Relaxed crystal structures

GaAlTe3 (Cc), relaxed in r2SCAN:
{"group": "Cc", "cell": {"a": 12.793, "b": 7.339, "c": 8.036, "beta": 120.43}, "sites": [["Ga", "4a", 0, 0.0624, 0], ["Al", "4a", 0.338, 0.0922, 0.0069], ["Te", "4a", 0.1365, 0.1039, 0.3835], ["Te", "4a", 0.4734, 0.0854, 0.3912], ["Te", "4a", 0.792, 0.09, 0.3573]]}

Ga2AlAsTe3 (P1), relaxed in r2SCAN:
{"group": "P1", "cell": {"a": 5.876, "b": 5.884, "c": 7.198, "alpha": 66.49, "beta": 65.93, "gamma": 90.68}, "sites": [["Al", "1a", 0, 0, 0], ["Ga", "1a", 0.4584, 0.4584, 0.0025], ["Ga", "1a", 0.7751, 0.2244, 0.4638], ["As", "1a", 0.1289, 0.0756, 0.2563], ["Te", "1a", 0.598, 0.6119, 0.2531], ["Te", "1a", 0.3564, 0.8559, 0.7216], ["Te", "1a", 0.8859, 0.3856, 0.7219]]}
